Relaxed point defects in ScInSe2 (R-3m)

Each is one defect in a periodic cell, named by the atoms that it adds and removes. Nearby atoms may have rearranged, and its site needn't be the most stable one. Unless it was free, the lattice is the bulk crystal's, which may come from another functional.

Te in place of one Se atom (In23Sc23Se45Te), relaxed in r2SCAN+rVV10:
92
Lattice="9.7407 10.1229 0 11.6889 -2.2495 7.6089 11.6889 -4.4991 -7.6089" pbc="T T T"
Se 9.75 -3.384 -6.068
Se 13.634 -3.382 -6.075
Se 15.584 0.001 -6.091
Se 17.508 3.354 -6.146
Se 21.433 3.377 -6.065
In 11.701 -2.115 -3.901
In 19.357 4.422 -3.888
In 23.504 4.435 -3.887
In 17.507 -5.614 -3.8
In 7.811 -2.254 -3.798
In 15.566 -2.253 -3.789
In 19.476 -2.248 -3.81
In 9.744 1.11 -3.791
In 13.634 1.117 -3.811
In 17.537 1.13 -3.815
In 21.431 1.131 -3.801
In 15.604 4.49 -3.824
Te 21.435 5.631 -1.778
Se 5.854 -1.115 -1.552
Se 25.328 -1.135 -1.566
Se 27.269 2.257 -1.554
Se 13.637 5.615 -1.56
Se 15.607 -4.487 -1.505
Se 19.485 -4.506 -1.543
Se 9.728 -1.102 -1.511
Se 13.654 -1.106 -1.512
Se 17.534 -1.128 -1.536
Se 21.425 -1.129 -1.549
Se 11.691 2.248 -1.536
Se 19.476 2.222 -1.522
Se 23.388 2.241 -1.531
Se 7.798 2.26 -1.531
Se 15.592 2.251 -1.54
Se 9.744 5.625 -1.54
Se 17.524 5.627 -1.528
Sc 17.547 -3.374 0.001
Sc 21.431 -3.378 -0.016
Sc 25.326 -3.374 -0.013
Sc 13.701 -3.335 0.029
Sc 3.898 -0.002 -0.021
Sc 7.788 0.016 0.001
Sc 11.692 0.007 0.007
Sc 15.596 0.006 -0.004
Sc 19.48 -0.013 -0.005
Sc 23.387 0.005 -0.035
Sc 27.264 -0.01 -0.04
Sc 21.431 3.304 0.014
Sc 5.845 3.378 -0.008
Sc 9.745 3.378 -0.002
Sc 13.642 3.377 -0.013
Sc 17.537 3.377 -0.001
Sc 25.332 3.373 0.003
Sc 29.221 3.369 -0.016
Sc 7.794 6.748 -0.015
Sc 11.693 6.744 -0.022
Sc 15.587 6.745 -0.032
Sc 19.423 6.789 0.021
Sc 9.741 10.115 0
Se 11.691 -2.256 1.514
Se 19.495 -2.261 1.529
Se 23.378 -2.224 1.476
Se 5.832 1.132 1.523
Se 9.74 1.134 1.535
Se 13.647 1.136 1.528
Se 17.541 1.13 1.526
Se 21.434 1.094 1.536
Se 25.335 1.117 1.519
Se 7.794 4.506 1.525
Se 11.694 4.504 1.519
Se 15.584 4.503 1.52
Se 19.496 4.507 1.507
Se 23.372 4.501 1.512
Se 27.286 4.493 1.533
Se 13.656 7.86 1.468
Se 17.501 7.89 1.547
Se 15.617 -2.234 1.56
In 9.752 -1.126 3.797
In 13.634 -1.12 3.799
In 17.558 -1.11 3.81
In 15.589 2.25 3.787
In 23.385 2.247 3.793
In 11.688 2.25 3.791
In 19.487 2.259 3.794
In 13.64 5.629 3.782
In 17.538 5.614 3.795
In 21.431 5.624 3.791
In 25.326 5.618 3.801
Se 11.691 -0.011 6.072
Se 15.583 -0.001 6.068
Se 17.54 3.367 6.057
Se 19.486 6.748 6.069
Se 23.371 6.749 6.064
